Relaxed crystal structures

Sr4BeSi3B2O14 (P1), relaxed in r2SCAN:
{"group": "P1", "cell": {"a": 7.362, "b": 7.376, "c": 5.226, "alpha": 89.73, "beta": 90.24, "gamma": 90.08}, "sites": [["Sr", "1a", 0.337, 0.163, 0.51], ["Sr", "1a", 0.675, 0.8278, 0.5049], ["Sr", "1a", 0.177, 0.6404, 0.486], ["Sr", "1a", 0.861, 0.3217, 0.49], ["Be", "1a", 0.013, 0.0014, -0.0036], ["B", "1a", 0.4995, 0.4864, -0.0106], ["B", "1a", 0.1535, 0.3449, 0.968], ["Si", "1a", 0.8657, 0.6277, 0.9656], ["Si", "1a", 0.3624, 0.8404, 0.0248], ["Si", "1a", 0.6508, 0.142, 0.0265], ["O", "1a", 0.5061, -0.0086, 0.1464], ["O", "1a", 0.0172, 0.4865, 0.8512], ["O", "1a", 0.1564, 0.3505, 0.2347], ["O", "1a", 0.8646, 0.6248, 0.2715], ["O", "1a", 0.3698, 0.8474, 0.7207], ["O", "1a", 0.6471, 0.1359, 0.7223], ["O", "1a", 0.1046, 0.1746, 0.8411], ["O", "1a", 0.916, 0.8223, 0.831], ["O", "1a", 0.1748, 0.895, 0.1647], ["O", "1a", 0.8386, 0.0816, 0.1663], ["O", "1a", 0.4383, 0.6466, 0.1516], ["O", "1a", 0.5796, 0.3352, 0.1539], ["O", "1a", 0.3472, 0.4189, 0.8391], ["O", "1a", 0.6651, 0.56, 0.8369]]}

Sr4BeSi3B2O14 (P-421m), no spin, relaxed in r2SCAN:
{"group": "P-42_1m", "cell": {"a": 7.401, "c": 10.327}, "sites": [["Sr", "4e", 0.3366, 0.1634, 0.2477], ["Sr", "4e", 0.3363, 0.1637, 0.7623], ["Si", "2a", 0, 0, 0], ["B", "4e", 0.1286, 0.3714, 0.987], ["O", "2c", 0.5, 0, 0.0694], ["O", "4e", 0.1409, 0.3591, 0.119], ["O", "8f", 0.0747, 0.1786, 0.9178], ["Be", "2b", 0, 0, 0.5], ["Si", "4e", 0.1474, 0.3526, 0.4808], ["O", "2c", 0.5, 0, 0.5787], ["O", "4e", 0.1422, 0.3578, 0.6353], ["O", "8f", 0.0823, 0.1661, 0.4112]]}

Sr4Be2ZrSi3O14 (Cm), relaxed in r2SCAN:
{"group": "Cm", "cell": {"a": 10.939, "b": 10.832, "c": 5.349, "beta": 89.2}, "sites": [["Sr", "2a", 0.089, 0, 0.51], ["Sr", "2a", 0.4106, 0, 0.5172], ["Sr", "4b", 0.7384, 0.1674, 0.492], ["Be", "4b", -0.0021, 0.2533, -0.0121], ["Zr", "2a", 0.8956, 0, 0.9791], ["Si", "2a", 0.5933, 0, 0.965], ["Si", "4b", 0.2481, 0.1456, 0.0314], ["O", "2a", 0.2553, 0, 0.147], ["O", "2a", 0.7302, 0, 0.8299], ["O", "2a", 0.8826, 0, 0.3402], ["O", "2a", 0.6029, 0, 0.2648], ["O", "4b", 0.2494, 0.1383, 0.7313], ["O", "4b", 0.9682, 0.1397, 0.8036], ["O", "4b", 0.5318, 0.1212, 0.8392], ["O", "4b", 0.1226, 0.2021, 0.1596], ["O", "4b", 0.3651, 0.2164, 0.1557]]}

Sr4Be2GeSi3O14 (Cm), relaxed in r2SCAN:
{"group": "Cm", "cell": {"a": 10.774, "b": 10.767, "c": 5.264, "beta": 89.86}, "sites": [["Sr", "2a", 0.087, 0, 0.51], ["Sr", "2a", 0.4134, 0, 0.5096], ["Sr", "4b", 0.7465, 0.1659, 0.4895], ["Be", "4b", -0.0011, 0.2521, 0.9964], ["Ge", "2a", 0.8971, 0, 0.9683], ["Si", "2a", 0.6013, 0, 0.9631], ["Si", "4b", 0.249, 0.1453, 0.0333], ["O", "2a", 0.2501, 0, 0.1492], ["O", "2a", 0.7435, 0, 0.8378], ["O", "2a", 0.8873, 0, 0.294], ["O", "2a", 0.6084, 0, 0.2672], ["O", "4b", 0.2495, 0.139, 0.7291], ["O", "4b", 0.959, 0.1315, 0.8168], ["O", "4b", 0.5396, 0.123, 0.8327], ["O", "4b", 0.1246, 0.2056, 0.1638], ["O", "4b", 0.3714, 0.2081, 0.1648]]}

Sr2GeB2O7 (P-421m), relaxed in r2SCAN:
{"group": "P-42_1m", "cell": {"a": 7.394, "c": 5.085}, "sites": [["Sr", "4e", 0.3394, 0.1606, 0.5096], ["Ge", "2a", 0, 0, 0], ["B", "4e", 0.1291, 0.3709, 0.9642], ["O", "2c", 0.5, 0, 0.1437], ["O", "4e", 0.1448, 0.3552, 0.2332], ["O", "8f", 0.0766, 0.1871, 0.8148]]}

Sr8Be2GeSi5B4O28 (P-4), relaxed in r2SCAN:
{"group": "P-4", "cell": {"a": 7.441, "c": 10.322}, "sites": [["Sr", "4h", 0.3371, 0.163, 0.2482], ["Sr", "4h", 0.341, 0.1673, 0.7614], ["Ge", "1a", 0, 0, 0], ["Si", "1c", 0.5, 0.5, 0], ["B", "4h", 0.1284, 0.3721, 0.9857], ["O", "2g", 0, 0.5, 0.9306], ["O", "4h", 0.139, 0.356, 0.1181], ["O", "4h", 0.0808, 0.1887, 0.912], ["O", "4h", 0.322, 0.4292, 0.9172], ["Be", "1b", 0, 0, 0.5], ["Be", "1d", 0.5, 0.5, 0.5], ["Si", "4h", 0.147, 0.3528, 0.4808], ["O", "2g", 0, 0.5, 0.4217], ["O", "4h", 0.1427, 0.3584, 0.6354], ["O", "4h", 0.0826, 0.1667, 0.4117], ["O", "4h", 0.3331, 0.4183, 0.4115]]}

Sr4GeSiB4O14 (P-4), relaxed in r2SCAN:
{"group": "P-4", "cell": {"a": 7.319, "c": 5.089}, "sites": [["Sr", "4h", 0.3418, 0.1644, 0.5097], ["Ge", "1a", 0, 0, 0], ["Si", "1c", 0.5, 0.5, 0], ["B", "4h", 0.1302, 0.3705, 0.9666], ["O", "2g", 0, 0.5, 0.8563], ["O", "4h", 0.1419, 0.3534, 0.2353], ["O", "4h", 0.0807, 0.1876, 0.8153], ["O", "4h", 0.323, 0.4282, 0.8269]]}

Sr2AlSiBO7 (P21), relaxed in r2SCAN:
{"group": "P2_1", "cell": {"a": 7.584, "b": 7.591, "c": 5.128, "beta": 90.24}, "sites": [["Sr", "2a", 0.0776, 0.162, 0.5076], ["Sr", "2a", 0.3983, 0.8363, 0.5122], ["Al", "2a", 0.7644, 0.0074, -0.0006], ["B", "2a", 0.8915, 0.3608, 0.9518], ["Si", "2a", 0.6147, 0.6381, 0.9606], ["O", "2a", 0.7563, 0.4972, 0.8475], ["O", "2a", 0.8956, 0.355, 0.2261], ["O", "2a", 0.6081, 0.6438, 0.2714], ["O", "2a", 0.8304, 0.1917, 0.8176], ["O", "2a", 0.0606, 0.4176, 0.8196], ["O", "2a", 0.6692, 0.8267, 0.8212], ["O", "2a", 0.426, 0.5792, 0.8215]]}

Sr2SiB2O7 (P21), no spin, relaxed in r2SCAN:
{"group": "P2_1", "cell": {"a": 7.144, "b": 7.141, "c": 5.227, "beta": 90.39}, "sites": [["Sr", "2a", 0.0753, 0.162, 0.5131], ["Sr", "2a", 0.4001, 0.8331, 0.5105], ["B", "2a", 0.7652, 0.0067, -0.0009], ["B", "2a", 0.8983, 0.3557, 0.9751], ["Si", "2a", 0.6097, 0.6443, 0.9721], ["O", "2a", 0.7583, 0.4947, 0.8525], ["O", "2a", 0.8956, 0.3577, 0.2397], ["O", "2a", 0.6095, 0.6441, 0.2757], ["O", "2a", 0.8329, 0.1671, 0.8491], ["O", "2a", 0.0848, 0.4175, 0.8492], ["O", "2a", 0.6713, 0.8474, 0.8378], ["O", "2a", 0.405, 0.5789, 0.841]]}

Sr8Be2GeSi5B4O28 (P2), relaxed in r2SCAN:
{"group": "P2", "cell": {"a": 10.778, "b": 5.124, "c": 10.814, "beta": 92.26}, "sites": [["Sr", "2e", 0.7527, 0.5029, 0.0828], ["Sr", "2e", 0.7367, 0.51, 0.4166], ["Sr", "2e", 0.9036, 0.4868, 0.7447], ["Sr", "2e", 0.5689, 0.4898, 0.7612], ["Be", "1a", 0, -0.0081, 0], ["Be", "1c", 0.5, -0.0099, 0], ["Ge", "1b", 0, -0.0623, 0.5], ["Si", "1d", 0.5, 0.0695, 0.5], ["Si", "2e", 0.7453, 0.9606, 0.8892], ["B", "2e", 0.7054, 0.9952, 0.6319], ["Si", "2e", 0.8904, 0.0231, 0.2434], ["B", "2e", 0.6314, 0.012, 0.2026], ["O", "2e", 0.7347, 0.8534, 0.7424], ["O", "2e", 0.7469, 0.1404, 0.2405], ["O", "2e", 0.7456, 0.2721, 0.8874], ["O", "2e", 0.7365, 0.2443, 0.6166], ["O", "2e", 0.8918, 0.7128, 0.2501], ["O", "2e", 0.618, 0.7596, 0.2328], ["O", "2e", 0.8722, 0.8262, 0.9488], ["O", "2e", 0.6249, 0.824, 0.9507], ["O", "2e", 0.8769, 0.761, 0.5497], ["O", "2e", 0.6128, 0.8659, 0.5564], ["O", "2e", 0.9557, 0.1591, 0.1265], ["O", "2e", 0.9514, 0.1562, 0.3736], ["O", "2e", 0.5596, 0.158, 0.1198], ["O", "2e", 0.5496, 0.2383, 0.3884]]}

Sr8Be2GeSi5B4O28 (P2), relaxed in r2SCAN:
{"group": "P2", "cell": {"a": 7.717, "b": 10.291, "c": 7.432, "beta": 90.15}, "sites": [["Sr", "2e", 0.1722, 0.248, 0.3435], ["Sr", "2e", 0.6712, 0.7493, 0.1555], ["Sr", "2e", 0.1779, 0.7568, 0.3406], ["Sr", "2e", 0.6713, 0.2398, 0.1678], ["Ge", "1a", 0, 0.973, 0], ["Si", "1d", 0.5, 0.0254, 0.5], ["B", "2e", 0.4166, 0.9966, 0.1489], ["B", "2e", 0.0818, 0.0018, 0.6483], ["O", "1c", 0.5, 0.9339, 0], ["O", "1b", 0, 0.0638, 0.5], ["O", "2e", 0.4451, 0.9293, 0.3197], ["O", "2e", 0.3701, 0.1215, 0.1412], ["O", "2e", 0.1771, 0.8884, 0.0739], ["O", "2e", 0.1246, 0.8763, 0.6472], ["O", "2e", 0.062, 0.0766, 0.8112], ["O", "2e", 0.3351, 0.1068, 0.5629], ["Be", "1a", 0, 0.5, 0], ["Be", "1d", 0.5, 0.4976, 0.5], ["Si", "2e", 0.3566, 0.4787, 0.1458], ["Si", "2e", 0.8564, 0.5191, 0.3538], ["O", "1c", 0.5, 0.4178, 0], ["O", "1b", 0, 0.5804, 0.5], ["O", "2e", 0.3666, 0.6339, 0.143], ["O", "2e", 0.8652, 0.3641, 0.3584], ["O", "2e", 0.1724, 0.4136, 0.0827], ["O", "2e", 0.9186, 0.5866, 0.1665], ["O", "2e", 0.4199, 0.411, 0.3333], ["O", "2e", 0.6726, 0.5849, 0.4179]]}

Sr8Be2GeSi5B4O28 (P1), no spin, relaxed in r2SCAN:
{"group": "P1", "cell": {"a": 7.641, "b": 10.304, "c": 7.45, "alpha": 90.09, "beta": 90.05, "gamma": 90.34}, "sites": [["Sr", "1a", 0.168, 0.248, 0.34], ["Sr", "1a", 0.8288, 0.2403, 0.6589], ["Sr", "1a", 0.6782, 0.749, 0.1591], ["Sr", "1a", 0.3392, 0.7417, 0.8423], ["Sr", "1a", 0.1838, 0.7478, 0.3471], ["Sr", "1a", 0.8377, 0.7604, 0.6655], ["Sr", "1a", 0.6635, 0.2278, 0.1742], ["Sr", "1a", 0.3312, 0.2435, 0.8391], ["Ge", "1a", 0.0205, 0.9783, -0.0002], ["Si", "1a", 0.485, 0.0129, 0.5033], ["B", "1a", 0.3759, 0.9825, 0.1391], ["B", "1a", 0.572, 0.995, 0.8528], ["B", "1a", 0.1342, 0.0084, 0.6369], ["B", "1a", 0.9359, -0.0043, 0.3538], ["O", "1a", 0.5039, 0.9282, 1], ["O", "1a", 0.004, 0.0616, 0.501], ["O", "1a", 0.4368, 0.9205, 0.3265], ["O", "1a", 0.5558, 0.9246, 0.683], ["O", "1a", 0.3585, 0.1156, 0.1408], ["O", "1a", 0.6255, 0.118, 0.8604], ["O", "1a", 0.2103, 0.906, 0.0938], ["O", "1a", 0.8639, 0.8686, 0.9446], ["O", "1a", 0.1452, 0.8749, 0.6475], ["O", "1a", 0.8879, 0.8714, 0.3555], ["O", "1a", 0.0794, 0.0786, 0.8158], ["O", "1a", 0.9428, 0.0725, 0.1912], ["O", "1a", 0.3033, 0.0783, 0.5827], ["O", "1a", 0.6271, 0.119, 0.4551], ["Be", "1a", 0.0046, 0.4956, 0.001], ["Be", "1a", 0.5036, 0.4941, 0.5019], ["Si", "1a", 0.3624, 0.4756, 0.1479], ["Si", "1a", 0.6517, 0.476, 0.8556], ["Si", "1a", 0.8567, 0.5138, 0.3552], ["Si", "1a", 0.1462, 0.5143, 0.6474], ["O", "1a", 0.5099, 0.4156, 0.0058], ["O", "1a", -0.0001, 0.5745, 0.5043], ["O", "1a", 0.3701, 0.6306, 0.1429], ["O", "1a", 0.6428, 0.6311, 0.8576], ["O", "1a", 0.8637, 0.3587, 0.3585], ["O", "1a", 0.1392, 0.3594, 0.6405], ["O", "1a", 0.1781, 0.4088, 0.0808], ["O", "1a", 0.8363, 0.4094, 0.915], ["O", "1a", 0.9246, 0.581, 0.1697], ["O", "1a", 0.0888, 0.5822, 0.8355], ["O", "1a", 0.4199, 0.4075, 0.3358], ["O", "1a", 0.5817, 0.4082, 0.6706], ["O", "1a", 0.6728, 0.581, 0.4175], ["O", "1a", 0.3308, 0.5815, 0.5815]]}

Sr8Be2GeSi5B4O28 (P1), relaxed in r2SCAN:
{"group": "P1", "cell": {"a": 7.629, "b": 10.307, "c": 7.453, "alpha": 90.35, "beta": 90.04, "gamma": 89.96}, "sites": [["Sr", "1a", 0.168, 0.248, 0.34], ["Sr", "1a", 0.8264, 0.2569, 0.6582], ["Sr", "1a", 0.6667, 0.7581, 0.1618], ["Sr", "1a", 0.3247, 0.7492, 0.8465], ["Sr", "1a", 0.1692, 0.7658, 0.349], ["Sr", "1a", 0.822, 0.7596, 0.6687], ["Sr", "1a", 0.6614, 0.2417, 0.1618], ["Sr", "1a", 0.3284, 0.2462, 0.825], ["Ge", "1a", 0.007, 0.9863, 0.0184], ["Si", "1a", 0.5107, 0.0216, 0.4849], ["B", "1a", 0.375, 0.9923, 0.1311], ["B", "1a", 0.5705, 1.0021, 0.8425], ["B", "1a", 0.0705, 0.0055, 0.6574], ["B", "1a", 0.8722, 0.0154, 0.3726], ["O", "1a", 0.4971, 0.9357, 0.9867], ["O", "1a", -0.0028, 0.0709, 0.5131], ["O", "1a", 0.4398, 0.9297, 0.316], ["O", "1a", 0.5557, 0.9327, 0.6719], ["O", "1a", 0.3627, 0.1255, 0.1306], ["O", "1a", 0.6312, 0.123, 0.8522], ["O", "1a", 0.2067, 0.9176, 0.0942], ["O", "1a", 0.8616, 0.8723, 0.9492], ["O", "1a", 0.1269, 0.8832, 0.6537], ["O", "1a", 0.8678, 0.8817, 0.3642], ["O", "1a", 0.063, 0.0814, 0.8211], ["O", "1a", 0.929, 0.0864, 0.1955], ["O", "1a", 0.3765, 0.1313, 0.5419], ["O", "1a", 0.6999, 0.083, 0.4189], ["Be", "1a", -0.0076, 0.5032, 0.0023], ["Be", "1a", 0.4931, 0.5032, 0.5003], ["Si", "1a", 0.3461, 0.4839, 0.1479], ["Si", "1a", 0.636, 0.484, 0.8561], ["Si", "1a", 0.8463, 0.5227, 0.3546], ["Si", "1a", 0.1364, 0.5225, 0.646], ["O", "1a", 0.4913, 0.4236, 0.0009], ["O", "1a", -0.0075, 0.5833, 0.5004], ["O", "1a", 0.3525, 0.6392, 0.1447], ["O", "1a", 0.6265, 0.6388, 0.8605], ["O", "1a", 0.8515, 0.3675, 0.3597], ["O", "1a", 0.1282, 0.3678, 0.6402], ["O", "1a", 0.1622, 0.4167, 0.0833], ["O", "1a", 0.8206, 0.4166, 0.9184], ["O", "1a", 0.9094, 0.5893, 0.1683], ["O", "1a", 0.0735, 0.5894, 0.8339], ["O", "1a", 0.4117, 0.4169, 0.3335], ["O", "1a", 0.5732, 0.4165, 0.6683], ["O", "1a", 0.6629, 0.5906, 0.4209], ["O", "1a", 0.3211, 0.5903, 0.584]]}

Sr4GeSiB4O14 (P1), relaxed in r2SCAN:
{"group": "P1", "cell": {"a": 7.709, "b": 5.064, "c": 7.354, "alpha": 90.89, "beta": 89.94, "gamma": 90.07}, "sites": [["Sr", "1a", 0.171, 0.51, 0.35], ["Sr", "1a", 0.8156, 0.5221, 0.6645], ["Sr", "1a", 0.6656, 0.5049, 0.162], ["Sr", "1a", 0.3199, 0.4959, 0.8371], ["Ge", "1a", 0.0063, 0.9679, 0.0248], ["Si", "1a", 0.5092, 0.0508, 0.4851], ["B", "1a", 0.3721, 0.9827, 0.1356], ["B", "1a", 0.5638, 1.0064, 0.8442], ["B", "1a", 0.0642, 0.0133, 0.6614], ["B", "1a", 0.8689, 0.0367, 0.3743], ["O", "1a", 0.4936, 0.8662, 0.9879], ["O", "1a", 0.9917, 0.1512, 0.5188], ["O", "1a", 0.4376, 0.8603, 0.3167], ["O", "1a", 0.5511, 0.8667, 0.6712], ["O", "1a", 0.3577, 0.2538, 0.1346], ["O", "1a", 0.622, 0.2531, 0.8557], ["O", "1a", 0.2051, 0.8286, 0.0963], ["O", "1a", 0.8635, 0.7315, 0.9547], ["O", "1a", 0.119, 0.7646, 0.6537], ["O", "1a", 0.8619, 0.7645, 0.3663], ["O", "1a", 0.0591, 0.1648, 0.828], ["O", "1a", 0.9285, 0.1778, 0.2004], ["O", "1a", 0.3787, 0.2783, 0.5446], ["O", "1a", 0.6971, 0.1755, 0.4209]]}

Sr4GeSiB4O14 (P1), relaxed in r2SCAN:
{"group": "P1", "cell": {"a": 7.504, "b": 5.052, "c": 7.514, "alpha": 89.86, "beta": 89.95, "gamma": 89.68}, "sites": [["Sr", "1a", 0.168, 0.51, 0.345], ["Sr", "1a", 0.8054, 0.5171, 0.6549], ["Sr", "1a", 0.6474, 0.5067, 0.18], ["Sr", "1a", 0.3395, 0.4994, 0.8159], ["Ge", "1a", 0.0022, 0.0093, 0.0119], ["Si", "1a", 0.4966, 0.0096, 0.4791], ["B", "1a", 0.0579, 0.0168, 0.6538], ["B", "1a", 0.8643, 0.0331, 0.3663], ["B", "1a", 0.6464, 0.9991, 0.931], ["B", "1a", 0.3595, 0.9808, 0.1238], ["O", "1a", 0.9857, 0.1476, 0.5082], ["O", "1a", 0.0993, 0.7611, 0.6616], ["O", "1a", 0.8699, 0.7624, 0.3453], ["O", "1a", 0.0561, 0.1837, 0.8109], ["O", "1a", 0.9269, 0.1963, 0.1936], ["O", "1a", 0.368, 0.2437, 0.5423], ["O", "1a", 0.6863, 0.1542, 0.4085], ["O", "1a", 0.4988, 0.8678, -0.0042], ["O", "1a", 0.6548, 0.2542, 0.8883], ["O", "1a", 0.3378, 0.252, 0.118], ["O", "1a", 0.8057, 0.8338, 0.941], ["O", "1a", 0.188, 0.8182, 0.0685], ["O", "1a", 0.5431, 0.7823, 0.62], ["O", "1a", 0.4112, 0.8589, 0.2993]]}
